Relaxed surfaces of Mg3N2 (Ia-3)

Miller indices refer to the conventional cell with roughly a = 9.9 Å. A slab's termination, or an adsorbate's site, needn't be the most stable one. Unless it was free, the lattice is the bulk crystal's, which may come from another functional.

A (111) slab with NH3 added as an adsorbate (H3Mg72N49), relaxed in r2SCAN with the first 68 atoms held:
124
Lattice="14.0458 0 0 7.0229 12.164 0 0 0 22.0436" pbc="T T F"
Mg 14.114 1.963 6.021
Mg 8.689 11.123 6.021
Mg 19.334 11.241 6.021
Mg 3.586 1.823 6.312
Mg 10.674 2.194 6.312
Mg 6.809 8.147 6.312
Mg 6.813 2.092 6.391
Mg 8.828 4.855 6.391
Mg 5.428 5.218 6.391
Mg 12.133 4.882 6.485
Mg 17.797 8.066 6.485
Mg 12.208 11.38 6.485
N 0 0 6.722
N 8.768 2.814 6.716
N 5.076 3.164 6.716
N 7.225 6.186 6.716
N 10.788 0.163 6.828
N 1.77 2.74 6.828
N 8.511 9.261 6.828
N 6.956 0.053 6.934
N 12.515 2.914 6.943
N 10.521 5.998 6.934
N 3.591 6.113 6.934
N 19.311 9.382 6.943
N 10.312 12.033 6.943
N 13.745 5.936 7.14
N 16.078 8.935 7.14
N 12.314 9.457 7.14
Mg 15.558 6.876 7.172
Mg 12.222 7.417 7.172
Mg 14.358 10.035 7.172
Mg 8.857 0.711 7.423
Mg 3.21 4.138 7.423
Mg 9.002 7.316 7.423
Mg 14.375 4.009 7.666
Mg 10.33 9.875 7.666
Mg 17.433 10.444 7.666
Mg 12.399 0.94 7.91
Mg 1.638 0.956 7.91
Mg 7.032 10.267 7.91
Mg 5.387 3.061 8.789
Mg 8.702 3.135 8.789
Mg 6.98 5.968 8.789
Mg 6.73 0.064 9.034
Mg 10.625 5.797 9.034
Mg 3.713 6.304 9.034
Mg 12.175 3.309 9.232
Mg 13.766 6.166 9.218
Mg 15.868 8.839 9.218
Mg 19.139 8.889 9.232
Mg 12.503 9.323 9.218
Mg 10.824 12.13 9.232
N 8.57 1.119 9.578
N 3.707 4.182 9.578
N 15.757 6.806 9.638
N 8.792 6.863 9.578
N 12.062 7.279 9.638
N 14.319 10.243 9.638
N 7.023 4.055 9.772
N 14.046 4.055 9.772
N 10.534 10.137 9.772
N 17.557 10.137 9.772
N 1.984 0.83 9.906
N 12.335 1.303 9.906
N 6.749 10.031 9.906
N 5.254 1.247 9.966
N 10.339 3.927 9.966
N 5.475 6.991 9.966
Mg 14.326 1.952 10.329
Mg 15.918 4.806 10.317
Mg 10.252 8.141 10.316
Mg 8.566 10.951 10.326
Mg 15.974 11.383 10.311
Mg 19.244 11.434 10.325
Mg 10.332 1.805 10.508
Mg 3.421 2.312 10.506
Mg 7.317 8.045 10.509
Mg 7.065 2.141 10.753
Mg 5.343 4.975 10.752
Mg 8.657 5.047 10.751
Mg 12.427 7.135 11.643
Mg 15.67 7.16 11.64
Mg 14.037 9.997 11.632
Mg 13.72 4.126 11.879
Mg 17.679 9.827 11.877
Mg 10.737 10.399 11.877
Mg 5.045 0.791 12.117
Mg 10.839 3.973 12.111
Mg 5.185 7.4 12.119
Mg 1.822 0.694 12.375
Mg 12.532 1.235 12.362
N 14.342 2.181 12.413
Mg 6.709 10.239 12.368
N 8.752 10.819 12.406
N 19.035 11.338 12.403
N 10.457 1.998 12.612
N 3.526 2.107 12.607
N 15.575 5.194 12.578
N 7.087 8.057 12.61
N 10.754 8.244 12.595
N 15.804 10.892 12.598
N 12.264 5.361 12.727
N 17.299 7.944 12.712
N 12.557 11.012 12.714
N 6.82 1.921 12.826
N 8.961 4.942 12.824
N 5.277 5.294 12.825
N 14.044 8.107 12.821
Mg 1.922 3.235 13.029
Mg 10.294 0.043 13.056
Mg 8.617 2.891 13.146
Mg 5.219 3.254 13.147
Mg 7.228 6.017 13.148
Mg 8.859 8.896 13.057
Mg 17.411 5.911 13.211
Mg 10.448 6.29 13.2
Mg 14.26 12.123 13.225
Mg 15.776 9.029 13.517
Mg 12.381 9.146 13.513
Mg 13.989 6.14 13.611
H 12.926 4.671 15.153
N 13.623 5.279 15.591
H 14.327 4.684 16.013
H 13.157 5.774 16.343
